Relaxed point defects in Mg2InSbN4 (Pmn21)

Each is one defect in a periodic cell, named by the atoms that it adds and removes. Nearby atoms may have rearranged, and its site needn't be the most stable one. Unless it was free, the lattice is the bulk crystal's, which may come from another functional.

Fe in place of one Mg atom (FeIn8Mg15N32Sb8, charge -2, atomic moments summing to 3.7 μB), loosely relaxed in HSE06:
64
Lattice="6.8313 5.9434 -5.4865 6.8313 -5.9434 -5.4865 -6.8313 5.9434 -5.4865" pbc="T T T"
Mg 5.115 4.949 -13.718
N 3.415 3.855 -13.156
N 5.024 6.932 -13.075
N 6.833 4.03 -12.994
Fe 1.676 0.976 -10.971
Mg 5.111 0.991 -10.975
Mg 8.534 0.995 -10.976
Mg 11.97 0.992 -10.977
In 3.412 3.953 -10.978
Sb 6.833 3.99 -10.999
Mg 1.704 6.94 -10.977
Mg 5.128 6.935 -10.977
N 0.013 2.094 -10.412
N 6.822 2.082 -10.421
N 0.001 8.03 -10.416
N 10.253 1.921 -10.255
N 1.609 4.962 -10.329
N 5.222 4.955 -10.33
N 3.391 1.92 -10.242
N 3.417 7.862 -10.25
Sb 10.246 1.952 -8.261
Sb 3.414 7.898 -8.255
Mg 1.714 -0.982 -8.236
Mg 5.119 -0.991 -8.231
Mg 8.546 -0.993 -8.233
In 0.003 1.989 -8.232
Sb 3.413 1.958 -8.246
In 6.827 1.988 -8.242
Mg -1.714 4.954 -8.232
Mg 1.711 4.955 -8.231
Mg 5.115 4.951 -8.234
In -0.005 7.935 -8.235
N 3.414 -2.08 -7.676
N -3.414 3.858 -7.676
N 3.412 3.866 -7.667
N 1.806 0.991 -7.571
N 5.024 0.988 -7.583
N 8.636 0.99 -7.588
N -1.81 6.934 -7.581
N 1.803 6.937 -7.585
N 5.024 6.934 -7.585
N 6.833 -1.916 -7.507
N -0.002 4.028 -7.504
N 6.826 4.023 -7.508
In 3.415 -1.984 -5.497
Sb 6.827 -1.94 -5.512
Mg 1.702 0.994 -5.482
Mg 5.125 0.997 -5.487
In -3.405 3.952 -5.501
Sb 0.003 3.993 -5.51
In 3.414 3.957 -5.49
Sb 6.831 3.993 -5.515
N -0.003 2.086 -4.93
N -5.208 4.953 -4.856
N 1.609 -0.989 -4.838
N 5.217 -0.982 -4.839
N 3.413 1.922 -4.76
N -1.608 4.957 -4.84
N 1.61 4.96 -4.841
N 5.224 4.958 -4.84
Sb 3.407 1.945 -2.765
Mg 1.709 -1.001 -2.744
In 0 1.988 -2.749
N 1.795 0.98 -2.098
